Relaxed surfaces of CuLiAl2Se4 (P2221)

Miller indices refer to the conventional cell with roughly a = 10.9 Å, b = 5.7 Å, c = 5.7 Å. A slab's termination, or an adsorbate's site, needn't be the most stable one. Unless it was free, the lattice is the bulk crystal's, which may come from another functional.

A (101) slab (12 Al, 6 Cu, 6 Li and 24 Se atoms), relaxed in r2SCAN+rVV10 with the first 20 atoms held:
48
Lattice="5.6621 0 0 0 12.3251 0 0 0 28.5867" pbc="T T F"
Se 4.268 0.842 11.41
Se 1.394 6.931 11.448
Cu 0 2.705 12.104
Li 2.831 8.845 12.116
Se 4.227 4.564 12.737
Se 1.331 10.727 12.737
Li 2.831 0.284 13.359
Cu 0 6.423 13.371
Se 1.394 2.198 14.027
Se 4.268 8.286 14.065
Al 2.831 4.021 14.615
Al 0 10.147 14.634
Se 1.435 5.868 15.255
Se 4.331 12.031 15.255
Al 0 1.589 15.875
Al 2.831 7.715 15.894
Se 4.268 3.45 16.444
Se 1.394 9.539 16.483
Cu 0 5.313 17.138
Li 2.831 11.453 17.15
Li 2.638 6.207 7.354
Se 1.09 8.018 7.446
Se 3.866 2.155 7.461
Cu 5.596 0.929 8.17
Li 2.693 9.701 8.25
Cu 5.298 3.437 8.847
Se 1.5 11.857 9.027
Se 4.303 5.648 9.064
Al 2.92 1.445 9.507
Al 0.107 7.559 9.489
Se 4.344 9.411 10.158
Se 1.486 3.238 10.275
Al 5.65 11.289 10.843
Al 2.837 5.14 10.877
Se 1.288 0.988 17.785
Se 4.237 7.189 17.766
Li 2.899 2.735 18.469
Cu 0.099 8.987 18.468
Se 1.511 4.771 18.955
Se 4.328 10.873 19.068
Al 2.864 6.671 19.686
Al 5.66 0.491 19.757
Al 5.306 4.368 20.3
Se 1.373 8.381 20.43
Al 2.417 10.46 20.358
Se 4.297 2.286 20.523
Se 4.252 6.036 21.471
Se 1.432 12.176 21.51

A (210) slab (12 Al, 6 Cu, 6 Li and 24 Se atoms), relaxed in r2SCAN+rVV10:
48
Lattice="5.6697 0 0 0 15.7479 0 0 0 24.0941" pbc="T T F"
Se 1.479 2.924 6.703
Se 1.522 6.756 6.95
Se 1.216 14.454 6.87
Li 2.634 0.723 7.101
Se 1.434 10.545 7.289
Al 2.48 4.701 7.606
Cu 2.434 12.687 7.759
Al 2.407 8.594 8.119
Li 0.14 2.675 8.798
Al 0.118 14.544 8.893
Se 4.298 0.708 9.014
Cu 0.27 6.637 9.015
Se 4.297 4.766 9.127
Se 4.473 8.585 9.205
Al 0.024 10.703 9.193
Se 4.323 12.61 9.171
Al 2.894 0.7 10.929
Se 1.424 14.588 10.936
Se 1.493 2.679 11.025
Cu 2.897 8.583 11.01
Al 2.926 4.579 11.096
Se 1.537 6.552 11.081
Se 1.401 10.486 11.157
Li 2.835 12.549 11.156
Se 4.236 0.652 12.937
Li 0 14.337 12.938
Se 4.372 4.586 13.013
Al 0.091 6.559 12.998
Cu 0.063 2.555 13.085
Se 4.328 8.459 13.07
Al 0.059 10.438 13.165
Se 4.259 12.299 13.159
Al 2.859 0.435 14.901
Se 1.638 2.554 14.89
Se 1.489 14.276 14.923
Se 1.462 6.372 14.967
Cu 3.105 4.501 15.079
Se 1.463 10.43 15.08
Al 2.953 12.343 15.201
Li 2.974 8.464 15.296
Al 5.242 2.545 15.975
Cu 5.269 14.199 16.335
Al 5.315 6.437 16.488
Se 4.269 0.593 16.805
Li 5.469 10.415 16.993
Se 4.356 4.383 17.144
Se 4.051 12.433 17.224
Se 4.314 8.215 17.391

A (110) slab (12 Al, 6 Cu, 6 Li and 24 Se atoms), relaxed in r2SCAN+rVV10 with the first 20 atoms held:
48
Lattice="5.6697 0 0 0 12.3216 0 0 0 28.5884" pbc="T T F"
Cu 2.835 10.927 11.449
Li 0 4.789 11.461
Se 1.417 9.06 12.099
Se 4.252 2.87 12.156
Al 0 1.026 12.701
Al 2.835 7.223 12.72
Se 4.308 11.472 13.301
Se 1.473 5.366 13.377
Al 2.835 3.49 13.976
Al 0 9.614 13.957
Se 1.417 1.646 14.521
Se 4.252 7.777 14.578
Cu 0 5.911 15.228
Li 2.835 12.048 15.217
Se 4.196 4.084 15.853
Se 1.361 10.151 15.853
Li 0 2.187 16.49
Cu 2.835 8.325 16.478
Se 1.417 6.458 17.128
Se 4.252 0.268 17.185
Se 4.248 5.542 7.071
Se 1.441 11.62 7.152
Se 4.307 1.748 8.061
Al 5.322 3.835 8.158
Se 1.368 7.871 8.167
Al 2.389 9.952 8.406
Al 2.851 6.146 8.876
Al 0.006 12.292 8.872
Se 1.499 4.224 9.529
Se 4.342 10.369 9.636
Li 2.902 2.217 10.108
Cu 0.107 8.455 10.135
Se 1.342 0.432 10.831
Se 4.186 6.701 10.808
Al 2.811 4.62 17.733
Al 5.668 10.752 17.746
Se 4.313 8.866 18.344
Se 1.497 2.715 18.423
Al 2.952 0.864 19.089
Al 0.093 7.068 19.062
Se 4.348 5.118 19.517
Se 1.452 11.344 19.573
Cu 5.274 2.896 19.818
Li 2.645 9.229 20.191
Cu 2.631 6.215 20.49
Se 3.917 1.506 21.119
Se 1.017 7.602 21.149
Li 0.467 0.579 21.191

A (011) slab (12 Al, 6 Cu, 6 Li and 24 Se atoms), relaxed in r2SCAN+rVV10 with the first 16 atoms held:
48
Lattice="8.0128 0 0 0 10.9436 0 0 0 24.2704" pbc="T T F"
Se 1.959 2.694 11.107
Al 0.011 4.085 11.131
Li 4.017 4.087 11.131
Se 5.996 8.249 11.076
Cu 0.011 9.584 11.131
Al 4.017 9.598 11.131
Se 6.075 2.694 11.156
Se 2.039 8.249 11.186
Se 0 0 13.148
Se 4.034 0 13.12
Al 6.023 1.346 13.134
Cu 2.017 1.359 13.134
Se 0.073 5.472 13.074
Al 2.017 6.859 13.134
Li 6.023 6.857 13.134
Se 3.96 5.472 13.194
Se 6.139 2.538 6.733
Se 1.943 8.29 6.8
Se 2.21 2.575 7.123
Se 6.017 8.181 7.147
Li 0.076 3.938 7.264
Al 4.318 3.455 7.713
Al 0.067 9.228 7.674
Cu 3.888 9.205 7.697
Cu 5.93 1.659 8.929
Li 2.05 6.938 8.937
Se 4.072 5.431 9.004
Al 1.974 1.338 9.122
Al 6.008 6.831 9.116
Se 4.016 0.07 9.215
Se 7.927 0.098 9.171
Se 7.992 5.498 9.201
Se 2.05 2.73 15.139
Se 6.019 2.763 15.056
Se 1.972 8.283 15.06
Al 7.953 9.561 15.133
Al 4.015 4.088 15.156
Se 5.904 8.301 15.209
Cu 3.879 9.877 15.336
Li 0.054 4.24 15.39
Al 2.237 0.77 16.442
Cu 5.949 0.906 16.513
Al 6.102 6.477 16.708
Li 1.983 6.809 17.073
Se 0.098 10.88 17.094
Se 4.084 5.366 17.16
Se 7.96 5.547 17.535
Se 4.084 10.855 17.504

A (210) slab (12 Al, 6 Cu, 6 Li and 24 Se atoms), relaxed in r2SCAN+rVV10:
48
Lattice="5.6697 0 0 0 15.7479 0 0 0 24.0662" pbc="T T F"
Se 4.208 12.629 6.734
Se 4.438 0.752 6.891
Se 4.083 8.803 6.95
Se 4.177 4.655 7.076
Li 5.52 6.872 7.23
Al 5.337 2.747 7.695
Cu 5.236 10.716 7.722
Al 5.26 14.392 7.691
Li 2.839 0.711 8.898
Cu 3.273 12.527 8.906
Al 2.977 8.718 8.96
Se 1.513 2.812 9.097
Al 2.852 4.86 9.079
Se 1.491 6.777 9.097
Se 1.532 10.68 9.106
Se 1.451 14.417 9.13
Se 4.309 0.636 10.998
Se 4.234 4.743 11.026
Se 4.278 8.639 11.033
Al 0.091 10.522 11.01
Se 4.396 12.531 11.04
Li 0.013 2.732 11.131
Cu 0.052 6.686 11.052
Al 0.105 14.48 11.112
Li 2.848 12.478 12.935
Al 2.94 0.73 12.954
Se 1.562 2.679 13.027
Se 1.443 6.571 13.034
Cu 2.887 8.523 13.014
Se 1.399 10.467 13.04
Al 2.926 4.688 13.056
Se 1.474 14.574 13.069
Se 4.286 0.792 14.936
Se 4.367 4.53 14.96
Se 4.326 8.433 14.969
Al 0.017 10.35 14.987
Se 4.348 12.398 14.969
Al 0.142 6.492 15.106
Cu 0.438 2.683 15.16
Li 0.004 14.498 15.168
Cu 2.401 4.494 16.344
Al 2.425 0.818 16.375
Al 2.502 12.463 16.371
Li 2.686 8.338 16.837
Se 1.342 10.555 16.99
Se 1.248 6.407 17.116
Se 1.603 14.457 17.176
Se 1.373 2.581 17.332

A (100) slab (4 Al, 2 Cu, 2 Li and 8 Se atoms), relaxed in r2SCAN+rVV10:
16
Lattice="5.6621 0 0 0 5.6697 0 0 0 25.0836" pbc="T T F"
Se 4.768 4.288 6.852
Li 2.911 5.417 7.967
Al 5.315 3.281 8.736
Se 4.224 1.425 9.78
Se 1.524 4.215 9.859
Cu 5.654 5.633 11.115
Al 2.832 2.742 11.231
Se 4.268 4.191 12.525
Se 1.394 1.357 12.558
Al 2.83 5.577 13.852
Cu 0.008 2.798 13.968
Se 4.138 1.38 15.224
Se 1.438 4.26 15.304
Al 0.347 0.446 16.348
Li 2.751 2.582 17.117
Se 0.894 1.453 18.231

A (101) slab (16 Al, 8 Cu, 8 Li and 32 Se atoms), relaxed in r2SCAN+rVV10 with the first 24 atoms held:
64
Lattice="5.6621 0 0 0 12.3251 0 0 0 33.6209" pbc="T T F"
Li 2.831 0.284 13.359
Cu 0 6.423 13.371
Se 1.394 2.198 14.027
Se 4.268 8.286 14.065
Al 2.831 4.021 14.615
Al 0 10.147 14.634
Se 1.435 5.868 15.255
Se 4.331 12.031 15.255
Al 0 1.589 15.875
Al 2.831 7.715 15.894
Se 4.268 3.45 16.444
Se 1.394 9.539 16.483
Cu 0 5.313 17.138
Li 2.831 11.453 17.15
Se 1.331 1.01 17.772
Se 4.227 7.172 17.772
Li 2.831 2.892 18.393
Cu 0 9.031 18.405
Se 1.394 4.806 19.061
Se 4.268 10.894 19.099
Al 2.831 6.629 19.649
Al 0 0.43 19.668
Se 4.331 2.314 20.289
Se 1.435 8.476 20.289
Li 2.625 6.157 7.359
Se 1.104 7.994 7.421
Se 3.877 2.174 7.475
Cu 5.611 0.946 8.176
Li 2.683 9.712 8.209
Cu 5.31 3.442 8.874
Se 1.523 11.874 9.02
Se 4.296 5.649 9.077
Al 2.943 1.458 9.524
Al 0.1 7.562 9.458
Se 4.358 9.434 10.103
Se 1.499 3.25 10.298
Al 0.017 11.284 10.829
Al 2.826 5.171 10.9
Se 4.299 0.827 11.417
Se 1.368 6.972 11.438
Cu 5.65 2.711 12.11
Li 2.889 8.851 12.056
Se 1.338 10.703 12.731
Se 4.231 4.572 12.751
Al 0 4.2 20.912
Al 2.842 10.317 20.932
Se 4.245 6.039 21.503
Se 1.409 12.146 21.515
Li 2.84 1.759 22.157
Cu 5.656 7.896 22.208
Se 1.288 3.596 22.82
Se 4.245 9.792 22.804
Li 2.895 5.329 23.533
Cu 0.103 11.597 23.494
Se 1.523 7.374 24.002
Se 4.326 1.159 24.089
Al 2.869 9.282 24.725
Al 5.66 3.094 24.791
Al 5.307 6.976 25.333
Al 2.418 0.744 25.382
Se 1.374 10.991 25.459
Se 4.306 4.891 25.572
Se 1.436 2.456 26.54
Se 4.257 8.646 26.507

A (011) slab (20 Al, 10 Cu, 10 Li and 40 Se atoms), relaxed in r2SCAN+rVV10 with the first 32 atoms held:
80
Lattice="8.0128 0 0 0 10.9436 0 0 0 32.2831" pbc="T T F"
Se 0 0 13.148
Se 4.034 0 13.12
Al 6.023 1.346 13.134
Cu 2.017 1.359 13.134
Se 0.073 5.472 13.074
Al 2.017 6.859 13.134
Li 6.023 6.857 13.134
Se 3.96 5.472 13.194
Se 5.971 2.694 15.113
Li 0.016 4.087 15.137
Al 4.023 4.085 15.137
Se 1.995 8.249 15.083
Al 0.016 9.598 15.137
Cu 4.023 9.584 15.137
Se 2.074 2.694 15.162
Se 6.05 8.249 15.192
Se 0.033 0 17.127
Al 2.022 1.346 17.141
Cu 6.028 1.359 17.141
Se 4.085 5.472 17.081
Li 2.022 6.857 17.141
Al 6.028 6.859 17.141
Se 4.011 0 17.154
Se 7.972 5.472 17.2
Se 1.97 2.694 19.119
Al 0.022 4.085 19.144
Li 4.028 4.087 19.144
Se 6.007 8.249 19.089
Cu 0.022 9.584 19.144
Al 4.028 9.598 19.144
Se 6.086 2.694 19.168
Se 2.049 8.249 19.198
Se 6.157 2.501 6.735
Se 1.952 8.322 6.776
Se 2.223 2.539 7.129
Se 6.026 8.195 7.134
Li 0.09 3.901 7.264
Al 4.333 3.419 7.707
Al 0.074 9.241 7.67
Cu 3.897 9.223 7.686
Cu 5.935 1.645 8.942
Li 2.065 6.928 8.879
Se 4.082 5.42 8.959
Al 1.99 1.326 9.143
Al 6.016 6.817 9.082
Se 4.03 0.054 9.24
Se 7.935 0.093 9.192
Se 8.007 5.495 9.176
Se 1.962 2.699 11.118
Al 0.028 4.105 11.121
Li 4.003 4.136 11.121
Se 2.059 8.209 11.141
Se 6.003 8.2 11.062
Cu 0.022 9.56 11.126
Se 6.073 2.728 11.154
Al 4.037 9.569 11.158
Se 4.056 0.014 21.136
Cu 2.006 1.348 21.148
Al 6.058 1.36 21.141
Se 0.102 5.438 21.136
Al 2.034 6.847 21.143
Li 6.048 6.86 21.147
Se 3.981 5.464 21.219
Se 8.011 10.911 21.152
Se 6.041 2.751 23.083
Se 1.99 8.278 23.066
Al 7.966 9.546 23.148
Se 2.068 2.714 23.156
Al 4.035 4.074 23.178
Se 5.916 8.29 23.225
Cu 3.896 9.87 23.346
Li 0.078 4.217 23.454
Al 2.252 0.755 24.46
Cu 5.952 0.887 24.526
Al 6.116 6.469 24.728
Li 2.014 6.807 25.083
Se 0.109 10.869 25.106
Se 4.104 5.351 25.183
Se 4.094 10.832 25.521
Se 7.982 5.565 25.568

A (110) slab (16 Al, 8 Cu, 8 Li and 32 Se atoms), relaxed in r2SCAN+rVV10 with the first 24 atoms held:
64
Lattice="5.6697 0 0 0 12.3216 0 0 0 33.6172" pbc="T T F"
Se 4.308 11.472 13.301
Se 1.473 5.366 13.377
Al 2.835 3.49 13.976
Al 0 9.614 13.957
Se 1.417 1.646 14.521
Se 4.252 7.777 14.578
Cu 0 5.911 15.228
Li 2.835 12.048 15.217
Se 4.196 4.084 15.853
Se 1.361 10.151 15.853
Li 0 2.187 16.49
Cu 2.835 8.325 16.478
Se 1.417 6.458 17.128
Se 4.252 0.268 17.185
Al 2.835 4.621 17.749
Al 0 10.746 17.73
Se 4.308 8.87 18.329
Se 1.473 2.764 18.406
Al 2.835 0.888 19.005
Al 0 7.012 18.986
Se 1.417 11.366 19.55
Se 4.252 5.175 19.607
Li 2.835 9.447 20.245
Cu 0 3.309 20.257
Se 4.254 5.538 7.066
Se 1.46 11.619 7.16
Se 4.318 1.746 8.051
Al 5.328 3.834 8.159
Se 1.378 7.867 8.162
Al 2.393 9.95 8.426
Al 2.858 6.14 8.869
Al 0.018 12.295 8.871
Se 1.503 4.224 9.534
Se 4.369 10.356 9.621
Li 2.894 2.205 10.084
Cu 0.133 8.448 10.139
Se 1.341 0.429 10.837
Se 4.2 6.697 10.797
Cu 2.835 10.905 11.387
Li 0.012 4.8 11.476
Se 4.237 2.865 12.132
Se 1.432 9.043 12.109
Al 5.663 1.035 12.707
Al 2.857 7.207 12.71
Se 4.19 1.477 20.878
Se 1.361 7.549 20.894
Cu 2.866 5.743 21.521
Li 0.024 11.917 21.524
Se 1.41 3.895 22.136
Se 4.286 9.989 22.197
Al 2.802 2.048 22.746
Al 0.016 8.156 22.787
Se 4.318 6.283 23.392
Se 1.513 0.131 23.453
Al 0.101 4.482 24.089
Al 2.979 10.595 24.097
Se 4.35 2.535 24.526
Se 1.473 8.763 24.602
Cu 5.279 0.319 24.831
Li 2.652 6.647 25.24
Cu 2.637 3.626 25.511
Se 3.938 11.235 26.132
Se 1.023 5.008 26.178
Li 0.517 10.359 26.2
